Relaxed surfaces of Fe2GeO4 (Fd-3m)

Miller indices refer to the conventional cell with roughly a = 8.4 Å. A slab's termination, or an adsorbate's site, needn't be the most stable one. Unless it was free, the lattice is the bulk crystal's, which may come from another functional.

A (100) slab (16 Fe, 8 Ge and 32 O atoms), relaxed in r2SCAN+U:
56
Lattice="0.0124 8.4116 0 -8.4257 0 0 0 0 22.6087" pbc="T T F"
Ge -5.274 1.05 7.012
O -4.306 0.094 8.178
Fe -2.125 0.106 8.184
Fe -8.417 2.001 8.183
O -6.235 2.013 8.177
O -2.147 2.113 8.249
Fe -6.213 4.195 8.186
O -4.205 4.168 8.243
Fe -4.317 6.324 8.187
O -6.325 6.351 8.241
O -8.384 8.404 8.246
O -8.17 3.956 8.324
O -2.36 6.562 8.324
Ge -3.123 3.196 9.209
Ge -7.408 7.322 9.207
Fe -4.232 0.02 10.24
Fe -6.313 2.088 10.24
Fe -8.382 4.166 10.179
O -2.038 4.273 10.213
O -0.066 6.244 10.208
Fe -2.148 6.353 10.18
O -0.022 2.112 10.347
O -6.327 4.23 10.349
O -4.205 6.289 10.349
O -2.082 8.407 10.347
O -4.136 2.19 10.364
O -6.395 8.329 10.363
Ge -1.059 1.054 11.311
Ge -5.266 5.26 11.319
O -2.071 2.136 12.26
O -8.35 4.151 12.318
O -4.2 4.235 12.274
O -6.334 6.281 12.277
O -2.179 6.374 12.317
O -0.035 8.383 12.262
O -4.245 0.033 12.385
O -6.3 2.076 12.386
Fe -4.163 2.158 12.359
Fe -2.065 4.247 12.412
Fe -0.041 6.271 12.41
Fe -6.37 8.362 12.359
Ge -7.339 3.123 13.432
Ge -3.193 7.398 13.431
O -4.004 2.313 14.167
O -6.528 8.208 14.165
Fe -0.101 0 14.408
Fe -2.017 2.11 14.404
O -0.001 2.133 14.4
O -6.348 4.197 14.41
Fe -4.218 4.301 14.414
Fe -6.314 6.22 14.416
O -4.185 6.324 14.408
O -2.106 8.388 14.399
O -2.048 4.284 14.525
O -0.056 6.243 14.535
Ge -1.05 5.257 15.668

A (100) slab with OH added as an adsorbate (16 Fe, 8 Ge, 1 H and 33 O atoms, net moment 1 μB), relaxed in r2SCAN+U with the first 15 atoms held:
58
Lattice="0.0124 8.4116 0 -8.4257 0 0 0 0 22.6087" pbc="T T F"
Ge -5.269 1.051 5.708
O -4.304 0.09 6.872
Fe -2.125 0.112 6.917
Fe -8.417 1.996 6.916
O -6.238 2.017 6.867
Fe -6.211 4.193 6.921
Fe -4.319 6.325 6.923
O -2.139 2.122 6.977
O -4.202 4.183 6.98
O -6.33 6.339 6.978
O -8.393 8.399 6.974
O -8.171 3.953 7.073
O -2.359 6.567 7.071
Ge -3.13 3.191 7.942
Ge -7.402 7.33 7.94
Fe -4.24 0.04 8.936
Fe -6.292 2.089 8.933
Fe -8.388 4.156 8.922
Fe -2.148 6.35 8.919
O -2.047 4.267 8.973
O -0.055 6.257 8.975
O -0.017 2.092 9.105
O -4.139 2.185 9.062
O -6.323 4.232 9.092
O -4.207 6.307 9.091
O -6.408 8.34 9.074
O -2.07 8.409 9.109
Ge -1.065 1.06 10.086
Ge -5.262 5.265 10.055
O -2.125 2.11 11.019
O -8.342 4.126 11.014
O -4.228 4.21 11.017
O -6.293 6.331 11.013
O -2.189 6.379 11.023
O -0.018 0.028 11.098
O -4.288 0.068 11.129
O -6.257 2.048 11.122
Fe -0.021 6.269 11.147
Fe -4.173 2.161 11.202
Fe -2.074 4.24 11.193
Fe -6.351 8.377 11.159
Ge -3.179 7.397 12.145
Ge -7.334 3.14 12.154
O -3.958 2.37 13.047
O -6.642 8.177 13.014
O -2.071 8.409 13.043
O -8.416 2.161 13.099
O -6.329 4.204 13.11
O -4.196 6.363 13.122
Fe -1.996 2.139 13.226
Fe -4.192 4.339 13.2
Fe -6.352 6.211 13.203
O -0.07 6.175 13.164
Fe -0.093 8.396 13.186
O -2.038 4.322 13.25
Ge -1.034 5.3 14.399
O -0.096 8.38 15.018
H -7.985 0.708 15.308

A (100) slab with OH added as an adsorbate (16 Fe, 8 Ge, 1 H and 33 O atoms, net moment 1 μB), relaxed in r2SCAN+U with the first 15 atoms held:
58
Lattice="0.0124 8.4116 0 -8.4257 0 0 0 0 22.6087" pbc="T T F"
Ge -5.269 1.051 5.708
O -4.304 0.09 6.872
Fe -2.125 0.112 6.917
Fe -8.417 1.996 6.916
O -6.238 2.017 6.867
Fe -6.211 4.193 6.921
Fe -4.319 6.325 6.923
O -2.139 2.122 6.977
O -4.202 4.183 6.98
O -6.33 6.339 6.978
O -8.393 8.399 6.974
O -8.171 3.953 7.073
O -2.359 6.567 7.071
Ge -3.13 3.191 7.942
Ge -7.402 7.33 7.94
Fe -4.243 0.035 8.937
Fe -6.294 2.081 8.931
Fe -8.391 4.159 8.921
Fe -2.146 6.352 8.918
O -2.048 4.267 8.975
O -0.055 6.251 8.972
O -0.018 2.104 9.107
O -4.14 2.187 9.065
O -6.329 4.226 9.097
O -4.208 6.299 9.095
O -6.398 8.337 9.066
O -2.075 8.408 9.107
Ge -1.055 1.051 10.084
Ge -5.266 5.261 10.054
O -2.121 2.107 11.017
O -8.347 4.132 11.046
O -4.233 4.206 11.022
O -6.307 6.32 11.015
O -2.184 6.373 11.026
O -8.424 0.021 11.06
O -4.287 0.066 11.126
O -6.252 2.05 11.125
Fe -0.03 6.293 11.149
Fe -4.165 2.151 11.193
Fe -2.075 4.235 11.186
Fe -6.376 8.381 11.172
Ge -3.177 7.401 12.144
Ge -7.335 3.118 12.153
O -3.955 2.383 13.045
O -6.582 8.166 13.035
O -2.069 8.402 13.038
O -8.408 2.066 13.058
O -6.369 4.196 13.138
O -4.18 6.342 13.117
Fe -2.004 2.118 13.224
Fe -4.182 4.336 13.196
O -1.98 4.321 13.248
Fe -6.329 6.203 13.18
O -0.102 6.329 13.211
Fe -0.067 0.007 13.414
Ge -1.031 5.321 14.41
O -0.291 0.144 15.248
H -7.981 0.536 15.728

A (100) slab with O added as an adsorbate (16 Fe, 8 Ge and 33 O atoms), relaxed in r2SCAN+U with the first 15 atoms held:
57
Lattice="0.0124 8.4116 0 -8.4257 0 0 0 0 22.6087" pbc="T T F"
Ge -5.269 1.051 5.708
O -4.304 0.09 6.872
Fe -2.125 0.112 6.917
Fe -8.417 1.996 6.916
O -6.238 2.017 6.867
Fe -6.211 4.193 6.921
Fe -4.319 6.325 6.923
O -2.139 2.122 6.977
O -4.202 4.183 6.98
O -6.33 6.339 6.978
O -8.393 8.399 6.974
O -8.171 3.953 7.073
O -2.359 6.567 7.071
Ge -3.13 3.191 7.942
Ge -7.402 7.33 7.94
Fe -4.243 0.035 8.94
Fe -6.292 2.08 8.93
Fe -8.389 4.156 8.923
Fe -2.147 6.35 8.917
O -2.048 4.267 8.975
O -0.054 6.251 8.973
O -0.017 2.103 9.107
O -4.14 2.186 9.064
O -6.328 4.225 9.099
O -4.207 6.299 9.094
O -6.397 8.336 9.065
O -2.076 8.407 9.106
Ge -1.058 1.051 10.081
Ge -5.264 5.26 10.055
O -2.12 2.104 11.018
O -8.346 4.126 11.047
O -4.233 4.203 11.023
O -6.297 6.322 11.018
O -2.186 6.372 11.024
O 0 0.02 11.057
O -4.286 0.064 11.13
O -6.254 2.042 11.126
Fe -0.026 6.29 11.144
Fe -4.169 2.149 11.196
Fe -2.074 4.234 11.188
Fe -6.377 8.377 11.17
Ge -3.178 7.397 12.143
Ge -7.333 3.116 12.156
O -3.951 2.374 13.044
O -6.589 8.167 13.034
O -2.064 8.398 13.042
O -8.409 2.064 13.061
O -6.362 4.189 13.135
O -4.177 6.343 13.123
Fe -1.999 2.116 13.217
Fe -4.176 4.33 13.203
Fe -6.324 6.196 13.19
O -0.095 6.311 13.187
O -1.989 4.318 13.252
Fe -0.056 0.005 13.41
Ge -1.047 5.342 14.404
O -0.285 0.071 15.236

A (100) slab with O added as an adsorbate (16 Fe, 8 Ge and 33 O atoms, net moment 2 μB), relaxed in r2SCAN+U with the first 15 atoms held:
57
Lattice="0.0124 8.4116 0 -8.4257 0 0 0 0 22.6087" pbc="T T F"
Ge -5.269 1.051 5.708
O -4.304 0.09 6.872
Fe -2.125 0.112 6.917
Fe -8.417 1.996 6.916
O -6.238 2.017 6.867
Fe -6.211 4.193 6.921
Fe -4.319 6.325 6.923
O -2.139 2.122 6.977
O -4.202 4.183 6.98
O -6.33 6.339 6.978
O -8.393 8.399 6.974
O -8.171 3.953 7.073
O -2.359 6.567 7.071
Ge -3.13 3.191 7.942
Ge -7.402 7.33 7.94
Fe -4.241 0.039 8.938
Fe -6.291 2.085 8.933
Fe -8.391 4.149 8.924
Fe -2.151 6.349 8.917
O -2.046 4.266 8.975
O -0.056 6.248 8.966
O -0.017 2.097 9.111
O -4.139 2.189 9.065
O -6.329 4.228 9.098
O -4.21 6.301 9.092
O -6.401 8.339 9.065
O -2.074 8.409 9.111
Ge -1.062 1.056 10.093
Ge -5.263 5.261 10.056
O -2.124 2.117 11.016
O -4.229 4.211 11.026
O -6.299 6.324 11.014
O -2.191 6.37 11.014
O -0.006 0.016 11.072
O -4.292 0.072 11.127
O -6.241 2.052 11.123
O -8.345 4.119 11.058
Fe -0.021 6.279 11.11
Fe -4.159 2.16 11.204
Fe -2.067 4.238 11.203
Fe -6.364 8.383 11.161
Ge -3.174 7.407 12.133
Ge -7.335 3.096 12.167
O -2.089 0.015 13.012
O -8.41 2.003 13.024
O -6.636 8.185 13.008
O -3.932 2.405 13.052
O -6.388 4.206 13.137
O -4.187 6.358 13.113
O -0.129 6.433 13.139
Fe -1.98 2.121 13.241
Fe -4.183 4.349 13.203
Fe -6.344 6.22 13.189
O -1.953 4.368 13.269
Fe -0.057 8.38 13.261
Ge -1.163 5.554 14.387
O -0.162 0.017 14.866

A (100) slab with O added as an adsorbate (16 Fe, 8 Ge and 33 O atoms), relaxed in r2SCAN+U with the first 15 atoms held:
57
Lattice="0.0124 8.4116 0 -8.4257 0 0 0 0 22.6087" pbc="T T F"
Ge -5.269 1.051 5.708
O -4.304 0.09 6.872
Fe -2.125 0.112 6.917
Fe -8.417 1.996 6.916
O -6.238 2.017 6.867
Fe -6.211 4.193 6.921
Fe -4.319 6.325 6.923
O -2.139 2.122 6.977
O -4.202 4.183 6.98
O -6.33 6.339 6.978
O -8.393 8.399 6.974
O -8.171 3.953 7.073
O -2.359 6.567 7.071
Ge -3.13 3.191 7.942
Ge -7.402 7.33 7.94
Fe -4.24 0.039 8.937
Fe -6.293 2.084 8.932
Fe -8.392 4.153 8.922
Fe -2.15 6.351 8.919
O -2.047 4.267 8.973
O -0.055 6.254 8.971
O -0.017 2.095 9.112
O -4.14 2.186 9.062
O -6.327 4.229 9.095
O -4.209 6.304 9.091
O -6.406 8.339 9.071
O -2.068 8.408 9.113
Ge -1.058 1.055 10.096
Ge -5.263 5.263 10.054
O -2.127 2.113 11.015
O -8.345 4.13 11.031
O -4.23 4.209 11.019
O -6.298 6.327 11.013
O -2.189 6.376 11.019
O -0.008 0.03 11.104
O -4.288 0.069 11.126
O -6.252 2.049 11.122
Fe -0.02 6.282 11.127
Fe -4.168 2.159 11.198
Fe -2.073 4.24 11.195
Fe -6.36 8.379 11.166
Ge -3.176 7.403 12.141
Ge -7.335 3.124 12.151
O -2.085 0.004 13.034
O 0.002 2.086 13.041
O -3.954 2.386 13.045
O -6.598 8.172 13.024
O -6.361 4.202 13.122
O -4.182 6.351 13.116
Fe -2.003 2.135 13.228
Fe -4.187 4.34 13.202
Fe -6.337 6.208 13.195
O -0.1 6.296 13.152
Fe -0.07 0.002 13.323
O -1.994 4.331 13.256
Ge -1.058 5.379 14.395
O -0.113 0.012 14.971

A (100) slab with O added as an adsorbate (16 Fe, 8 Ge and 33 O atoms), relaxed in r2SCAN+U with the first 15 atoms held:
57
Lattice="0.0124 8.4116 0 -8.4257 0 0 0 0 22.6087" pbc="T T F"
Ge -5.269 1.051 5.708
O -4.304 0.09 6.872
Fe -2.125 0.112 6.917
Fe -8.417 1.996 6.916
O -6.238 2.017 6.867
Fe -6.211 4.193 6.921
Fe -4.319 6.325 6.923
O -2.139 2.122 6.977
O -4.202 4.183 6.98
O -6.33 6.339 6.978
O -8.393 8.399 6.974
O -8.171 3.953 7.073
O -2.359 6.567 7.071
Ge -3.13 3.191 7.942
Ge -7.402 7.33 7.94
Fe -4.243 0.036 8.936
Fe -6.292 2.083 8.931
Fe -8.39 4.16 8.921
Fe -2.146 6.353 8.918
O -2.047 4.267 8.974
O -0.055 6.253 8.972
O -0.018 2.104 9.11
O -4.138 2.187 9.064
O -6.327 4.228 9.096
O -4.207 6.301 9.095
O -6.4 8.338 9.067
O -2.074 8.409 9.109
Ge -1.056 1.053 10.087
Ge -5.265 5.263 10.056
O -2.121 2.109 11.02
O -8.344 4.14 11.04
O -4.232 4.207 11.022
O -6.306 6.324 11.014
O -2.185 6.371 11.022
O -0.001 0.021 11.067
O -4.293 0.066 11.12
O -6.249 2.051 11.121
Fe -4.161 2.152 11.197
Fe -2.074 4.233 11.187
Fe -0.029 6.292 11.153
Fe -6.373 8.381 11.169
Ge -7.332 3.124 12.145
Ge -3.184 7.398 12.134
O -8.408 2.072 13.038
O -3.951 2.384 13.047
O -6.587 8.172 13.036
O -2.082 8.405 13.023
O -6.367 4.202 13.128
O -4.181 6.339 13.112
Fe -2.001 2.116 13.246
Fe -4.186 4.333 13.2
Fe -6.328 6.206 13.186
O -0.105 6.341 13.217
O -1.978 4.322 13.251
Fe -0.063 0.02 13.388
Ge -1.063 5.349 14.413
O -0.493 0.234 15.166

A (100) slab with O2H added as an adsorbate (16 Fe, 8 Ge, 1 H and 34 O atoms, net moment 1 μB), relaxed in r2SCAN+U with the first 15 atoms held:
59
Lattice="0.0124 8.4116 0 -8.4257 0 0 0 0 22.6087" pbc="T T F"
Ge -5.269 1.051 5.708
O -4.304 0.09 6.872
Fe -2.125 0.112 6.917
Fe -8.417 1.996 6.916
O -6.238 2.017 6.867
Fe -6.211 4.193 6.921
Fe -4.319 6.325 6.923
O -2.139 2.122 6.977
O -4.202 4.183 6.98
O -6.33 6.339 6.978
O -8.393 8.399 6.974
O -8.171 3.953 7.073
O -2.359 6.567 7.071
Ge -3.13 3.191 7.942
Ge -7.402 7.33 7.94
Fe -4.251 0.019 8.937
Fe -6.311 2.069 8.936
Fe -8.379 4.165 8.923
Fe -2.142 6.367 8.923
O -2.051 4.269 8.973
O -0.059 6.252 8.974
O -2.098 0.007 9.101
O -0.034 2.11 9.1
O -4.139 2.18 9.059
O -6.323 4.218 9.093
O -4.202 6.288 9.098
O -6.394 8.332 9.065
Ge -1.062 1.056 10.081
Ge -5.265 5.253 10.062
O -8.424 0.006 11.022
O -8.341 4.126 11.037
O -4.24 4.2 11.031
O -6.302 6.309 11.023
O -4.286 0.049 11.13
O -6.28 2.033 11.133
O -2.117 2.084 11.06
Fe -4.18 2.157 11.139
Fe -2.095 4.24 11.128
O -2.181 6.412 11.055
Fe -0.029 6.274 11.18
Fe -6.356 8.363 11.201
Ge -7.362 3.106 12.174
Ge -3.196 7.404 12.18
O -3.968 2.312 12.98
O -2.131 0.051 13.108
O -0.048 2.105 13.101
O -1.976 4.202 13.146
O -6.566 8.127 13.051
O -6.358 4.155 13.157
Fe -6.32 6.165 13.193
O -0.108 6.199 13.239
O -4.151 6.31 13.156
Fe -0.094 8.366 13.203
Fe -4.15 4.277 13.324
Fe -2.078 2.109 13.356
Ge -1.029 5.147 14.385
O -2.316 2.433 15.245
O -3.47 3.305 15.428
H -4.159 2.647 15.597

A (100) slab with O2H added as an adsorbate (16 Fe, 8 Ge, 1 H and 34 O atoms, net moment 1 μB), relaxed in r2SCAN+U with the first 15 atoms held:
59
Lattice="0.0124 8.4116 0 -8.4257 0 0 0 0 22.6087" pbc="T T F"
Ge -5.269 1.051 5.708
O -4.304 0.09 6.872
Fe -2.125 0.112 6.917
Fe -8.417 1.996 6.916
O -6.238 2.017 6.867
Fe -6.211 4.193 6.921
Fe -4.319 6.325 6.923
O -2.139 2.122 6.977
O -4.202 4.183 6.98
O -6.33 6.339 6.978
O -8.393 8.399 6.974
O -8.171 3.953 7.073
O -2.359 6.567 7.071
Ge -3.13 3.191 7.942
Ge -7.402 7.33 7.94
Fe -4.24 0.036 8.938
Fe -6.293 2.086 8.934
Fe -8.389 4.158 8.922
Fe -2.15 6.353 8.922
O -2.048 4.268 8.975
O -0.057 6.257 8.975
O -0.02 2.097 9.103
O -4.139 2.184 9.063
O -6.325 4.231 9.094
O -4.207 6.303 9.094
O -6.404 8.339 9.07
O -2.071 8.407 9.104
Ge -1.062 1.056 10.081
Ge -5.263 5.264 10.058
O -2.127 2.1 11.019
O -8.347 4.127 11.022
O -4.23 4.206 11.018
O -6.296 6.325 11.019
O -2.192 6.387 11.036
O -0.015 0.031 11.089
O -4.276 0.066 11.132
O -6.257 2.052 11.123
Fe -0.021 6.275 11.14
Fe -4.174 2.155 11.2
Fe -2.078 4.24 11.183
Fe -6.343 8.374 11.165
Ge -7.339 3.133 12.156
Ge -3.184 7.397 12.171
O -3.962 2.365 13.049
O -6.575 8.186 13.016
O -8.419 2.132 13.087
O -6.351 4.203 13.124
O -4.2 6.345 13.135
O -2.103 8.386 13.127
Fe -1.998 2.122 13.207
Fe -4.202 4.33 13.197
O -2.03 4.305 13.238
Fe -6.371 6.212 13.217
O -0.101 6.221 13.163
Fe -0.08 8.399 13.217
Ge -1.057 5.303 14.384
O -8.306 8.374 15.127
H -6.476 8.216 15.365
O -7.224 7.621 15.558

A (100) slab with O2H added as an adsorbate (16 Fe, 8 Ge, 1 H and 34 O atoms, net moment 1 μB), relaxed in r2SCAN+U with the first 15 atoms held:
59
Lattice="0.0124 8.4116 0 -8.4257 0 0 0 0 22.6087" pbc="T T F"
Ge -5.269 1.051 5.708
O -4.304 0.09 6.872
Fe -2.125 0.112 6.917
Fe -8.417 1.996 6.916
O -6.238 2.017 6.867
Fe -6.211 4.193 6.921
Fe -4.319 6.325 6.923
O -2.139 2.122 6.977
O -4.202 4.183 6.98
O -6.33 6.339 6.978
O -8.393 8.399 6.974
O -8.171 3.953 7.073
O -2.359 6.567 7.071
Ge -3.13 3.191 7.942
Ge -7.402 7.33 7.94
Fe -4.249 0.031 8.938
Fe -6.295 2.078 8.934
Fe -8.387 4.166 8.919
Fe -2.145 6.357 8.921
O -2.048 4.268 8.977
O -0.057 6.253 8.977
O -2.094 0 9.096
O -0.02 2.11 9.096
O -4.137 2.186 9.068
O -6.328 4.224 9.096
O -4.205 6.297 9.094
O -6.398 8.338 9.064
Ge -1.053 1.049 10.063
Ge -5.267 5.262 10.055
O -0.003 0.022 11.038
O -2.102 2.095 11.028
O -8.348 4.128 11.046
O -4.233 4.202 11.016
O -6.304 6.316 11.018
O -2.185 6.392 11.041
O -4.286 0.066 11.124
O -6.269 2.057 11.134
Fe -4.172 2.146 11.19
Fe -2.083 4.241 11.172
Fe -0.03 6.296 11.179
Fe -6.373 8.375 11.188
Ge -7.316 3.156 12.156
Ge -3.192 7.404 12.162
O -3.963 2.358 13.036
O -6.564 8.165 13.03
O -6.327 4.199 13.147
O -4.175 6.329 13.129
O -2.12 8.399 13.112
Fe -2.003 2.102 13.191
O -8.365 2.189 13.203
Fe -4.182 4.32 13.194
O -2.015 4.279 13.234
Fe -6.316 6.214 13.201
O -0.073 6.195 13.23
Fe -0.101 8.365 13.307
Ge -1.048 5.251 14.401
H -7.831 1.989 14.655
O -8.34 0.39 15.431
O -7.741 1.559 15.589

A (100) slab with O2H added as an adsorbate (16 Fe, 8 Ge, 1 H and 34 O atoms, net moment 1 μB), relaxed in r2SCAN+U with the first 15 atoms held:
59
Lattice="0.0124 8.4116 0 -8.4257 0 0 0 0 22.6087" pbc="T T F"
Ge -5.269 1.051 5.708
O -4.304 0.09 6.872
Fe -2.125 0.112 6.917
Fe -8.417 1.996 6.916
O -6.238 2.017 6.867
Fe -6.211 4.193 6.921
Fe -4.319 6.325 6.923
O -2.139 2.122 6.977
O -4.202 4.183 6.98
O -6.33 6.339 6.978
O -8.393 8.399 6.974
O -8.171 3.953 7.073
O -2.359 6.567 7.071
Ge -3.13 3.191 7.942
Ge -7.402 7.33 7.94
Fe -4.244 0.035 8.935
Fe -6.293 2.082 8.932
Fe -8.39 4.161 8.921
Fe -2.144 6.353 8.918
O -2.047 4.268 8.974
O -0.055 6.253 8.973
O -0.019 2.106 9.107
O -4.14 2.188 9.065
O -6.328 4.226 9.096
O -4.207 6.299 9.095
O -6.401 8.339 9.065
O -2.075 8.41 9.108
Ge -1.058 1.055 10.084
Ge -5.266 5.262 10.054
O -2.12 2.114 11.018
O -4.233 4.208 11.023
O -6.309 6.319 11.013
O -2.181 6.374 11.023
O -0.004 0.029 11.068
O -4.291 0.067 11.116
O -6.253 2.056 11.126
O -8.345 4.136 11.052
Fe -4.165 2.154 11.194
Fe -2.074 4.238 11.185
Fe -0.026 6.293 11.157
Fe -6.372 8.384 11.167
Ge -3.184 7.401 12.134
Ge -7.333 3.123 12.158
O -2.097 0.005 13.014
O -3.956 2.388 13.046
O -6.587 8.168 13.019
O -8.4 2.081 13.084
O -6.37 4.2 13.148
O -4.18 6.342 13.112
Fe -2.008 2.12 13.234
Fe -4.185 4.338 13.199
Fe -6.325 6.211 13.188
O -0.105 6.339 13.23
O -1.983 4.324 13.253
Fe -0.076 0.008 13.385
Ge -1.028 5.312 14.418
O -0.613 0.273 15.186
O -7.709 0.337 15.762
H -7.542 1.291 15.765

A (100) slab with O2H added as an adsorbate (16 Fe, 8 Ge, 1 H and 34 O atoms, net moment 1 μB), relaxed in r2SCAN+U with the first 15 atoms held:
59
Lattice="0.0124 8.4116 0 -8.4257 0 0 0 0 22.6087" pbc="T T F"
Ge -5.269 1.051 5.708
O -4.304 0.09 6.872
Fe -2.125 0.112 6.917
Fe -8.417 1.996 6.916
O -6.238 2.017 6.867
Fe -6.211 4.193 6.921
Fe -4.319 6.325 6.923
O -2.139 2.122 6.977
O -4.202 4.183 6.98
O -6.33 6.339 6.978
O -8.393 8.399 6.974
O -8.171 3.953 7.073
O -2.359 6.567 7.071
Ge -3.13 3.191 7.942
Ge -7.402 7.33 7.94
Fe -4.26 0.019 8.934
Fe -6.305 2.065 8.932
Fe -8.385 4.174 8.92
Fe -2.138 6.36 8.919
O -2.05 4.267 8.969
O -0.058 6.253 8.973
O -2.104 0.006 9.11
O -0.032 2.116 9.111
O -4.133 2.183 9.072
O -6.323 4.212 9.098
O -4.204 6.287 9.095
O -6.394 8.336 9.056
Ge -1.043 1.036 10.083
Ge -5.268 5.257 10.056
O -8.353 4.159 11.034
O -4.215 4.194 11.01
O -6.302 6.309 11.022
O -2.188 6.375 11.032
O -8.399 8.408 11.011
O -4.307 0.059 11.108
O -6.255 2.051 11.125
O -2.106 2.087 11.063
Fe -4.186 2.134 11.159
Fe -2.069 4.248 11.15
Fe -0.037 6.318 11.215
Fe -6.404 8.372 11.217
Ge -7.339 3.139 12.139
Ge -3.202 7.4 12.129
O -2.13 0.042 12.988
O -0.009 2.131 13.034
O -3.905 2.336 13.031
O -6.319 4.175 13.115
O -4.146 6.309 13.12
O -6.548 8.125 13.058
Fe -1.997 2.023 13.179
O -1.977 4.135 13.24
Fe -4.166 4.309 13.178
Fe -6.331 6.182 13.198
O -0.112 6.194 13.273
Fe -0.026 0.004 13.639
Ge -1.009 5.148 14.42
O -1.724 1.61 15.206
O -0.747 0.524 15.403
H -2.521 1.195 15.568

A (100) slab with O2H added as an adsorbate (16 Fe, 8 Ge, 1 H and 34 O atoms, net moment 1 μB), relaxed in r2SCAN+U with the first 15 atoms held:
59
Lattice="0.0124 8.4116 0 -8.4257 0 0 0 0 22.6087" pbc="T T F"
Ge -5.269 1.051 5.708
O -4.304 0.09 6.872
Fe -2.125 0.112 6.917
Fe -8.417 1.996 6.916
O -6.238 2.017 6.867
Fe -6.211 4.193 6.921
Fe -4.319 6.325 6.923
O -2.139 2.122 6.977
O -4.202 4.183 6.98
O -6.33 6.339 6.978
O -8.393 8.399 6.974
O -8.171 3.953 7.073
O -2.359 6.567 7.071
Ge -3.13 3.191 7.942
Ge -7.402 7.33 7.94
Fe -4.245 0.038 8.936
Fe -6.29 2.082 8.934
Fe -8.388 4.159 8.921
Fe -2.147 6.35 8.918
O -2.047 4.267 8.972
O -0.057 6.257 8.973
O -0.019 2.094 9.11
O -4.136 2.183 9.063
O -6.323 4.229 9.091
O -4.206 6.303 9.094
O -6.41 8.337 9.075
O -2.072 8.408 9.111
Ge -1.067 1.061 10.088
Ge -5.262 5.262 10.055
O -2.126 2.107 11.028
O -8.34 4.141 11.01
O -4.229 4.205 11.019
O -6.296 6.328 11.012
O -2.19 6.375 11.023
O -0.023 0.021 11.1
O -4.287 0.062 11.127
O -6.245 2.051 11.115
Fe -0.019 6.273 11.146
Fe -4.16 2.154 11.207
Fe -2.074 4.232 11.188
Fe -6.348 8.378 11.183
Ge -7.326 3.142 12.134
Ge -3.198 7.378 12.138
O -8.417 2.14 13.031
O -6.624 8.182 13.031
O -3.954 2.367 13.057
O -6.345 4.21 13.109
O -4.208 6.342 13.12
O -2.124 8.371 13.091
Fe -0.138 0.043 13.181
Fe -4.201 4.327 13.2
O -2.029 4.321 13.243
Fe -6.36 6.219 13.192
O -0.093 6.234 13.179
Fe -1.995 2.131 13.281
Ge -1.044 5.303 14.388
O -0.235 0.159 15.058
H -2.04 0.47 15.438
O -1.273 1.066 15.384

A (100) slab with O2H added as an adsorbate (16 Fe, 8 Ge, 1 H and 34 O atoms, net moment 1 μB), relaxed in r2SCAN+U with the first 15 atoms held:
59
Lattice="0.0124 8.4116 0 -8.4257 0 0 0 0 22.6087" pbc="T T F"
Ge -5.269 1.051 5.708
O -4.304 0.09 6.872
Fe -2.125 0.112 6.917
Fe -8.417 1.996 6.916
O -6.238 2.017 6.867
Fe -6.211 4.193 6.921
Fe -4.319 6.325 6.923
O -2.139 2.122 6.977
O -4.202 4.183 6.98
O -6.33 6.339 6.978
O -8.393 8.399 6.974
O -8.171 3.953 7.073
O -2.359 6.567 7.071
Ge -3.13 3.191 7.942
Ge -7.402 7.33 7.94
Fe -4.241 0.037 8.935
Fe -6.291 2.082 8.93
Fe -8.391 4.161 8.921
Fe -2.143 6.352 8.917
O -2.047 4.268 8.972
O -0.055 6.253 8.971
O -0.018 2.104 9.113
O -4.139 2.187 9.063
O -6.327 4.227 9.095
O -4.206 6.301 9.097
O -6.4 8.337 9.068
O -2.073 8.409 9.113
Ge -1.061 1.059 10.092
Ge -5.266 5.262 10.054
O -2.125 2.114 11.021
O -8.342 4.144 11.039
O -4.234 4.207 11.021
O -6.31 6.322 11.013
O -2.179 6.366 11.022
O -0.003 0.02 11.069
O -4.291 0.062 11.119
O -6.245 2.048 11.117
Fe -4.151 2.15 11.201
Fe -2.072 4.225 11.187
Fe -0.03 6.287 11.16
Fe -6.367 8.381 11.168
Ge -7.331 3.122 12.138
Ge -3.186 7.39 12.128
O -8.415 2.065 13.008
O -6.588 8.167 13.034
O -2.087 8.39 13.026
O -3.965 2.382 13.053
O -6.372 4.198 13.128
O -4.186 6.34 13.114
Fe -4.191 4.333 13.193
O -1.986 4.333 13.245
Fe -6.337 6.201 13.181
O -0.104 6.353 13.244
Fe -0.071 0.044 13.339
Fe -2.019 2.11 13.327
Ge -1.096 5.365 14.413
O -0.377 0.32 15.215
O -1.368 1.377 15.374
H -2.102 0.87 15.747

A (100) slab with O added as an adsorbate (16 Fe, 8 Ge and 33 O atoms, net moment 2 μB), relaxed in r2SCAN+U with the first 15 atoms held:
57
Lattice="0.0124 8.4116 0 -8.4257 0 0 0 0 22.6087" pbc="T T F"
Ge -5.269 1.051 5.708
O -4.304 0.09 6.872
Fe -2.125 0.112 6.917
Fe -8.417 1.996 6.916
O -6.238 2.017 6.867
Fe -6.211 4.193 6.921
Fe -4.319 6.325 6.923
O -2.139 2.122 6.977
O -4.202 4.183 6.98
O -6.33 6.339 6.978
O -8.393 8.399 6.974
O -8.171 3.953 7.073
O -2.359 6.567 7.071
Ge -3.13 3.191 7.942
Ge -7.402 7.33 7.94
Fe -4.242 0.038 8.947
Fe -6.289 2.107 8.934
Fe -8.407 4.181 8.896
Fe -2.161 6.368 8.929
O -4.11 2.188 9.048
O -2.043 4.28 8.978
O -0.073 6.244 8.969
O -6.39 8.302 9.048
O -2.081 0.012 9.106
O -0.046 2.17 9.132
O -6.388 4.276 9.132
O -4.226 6.287 9.109
Ge -1.073 1.096 10.088
Ge -5.284 5.257 10.087
O -6.112 1.942 10.941
O -0.023 0.007 11.013
O -2.142 2.113 11.049
O -4.23 4.225 11.044
O -4.244 0.028 11.118
Fe -6.384 0.11 11.125
O -6.306 6.344 11.077
O -2.211 6.386 11.069
Fe -4.234 2.155 11.189
Fe -2.105 4.246 11.198
Fe -0.076 6.322 11.161
O -0.041 4.299 11.454
Ge -3.208 7.407 12.175
Ge -7.795 3.59 12.999
O -6.521 8.202 13.026
O -0.074 2.01 13.058
O -3.989 2.331 13.071
Fe -6.248 6.35 13.067
O -4.286 6.369 13.137
Fe -2.077 2.072 13.244
Fe -4.202 4.279 13.245
O -6.243 4.388 13.155
O -2.132 8.332 13.184
Fe -0.098 8.406 13.197
O -2.172 4.452 13.314
O -8.372 6.368 13.371
Ge -1.066 5.361 14.394
O -8.36 4.045 14.674
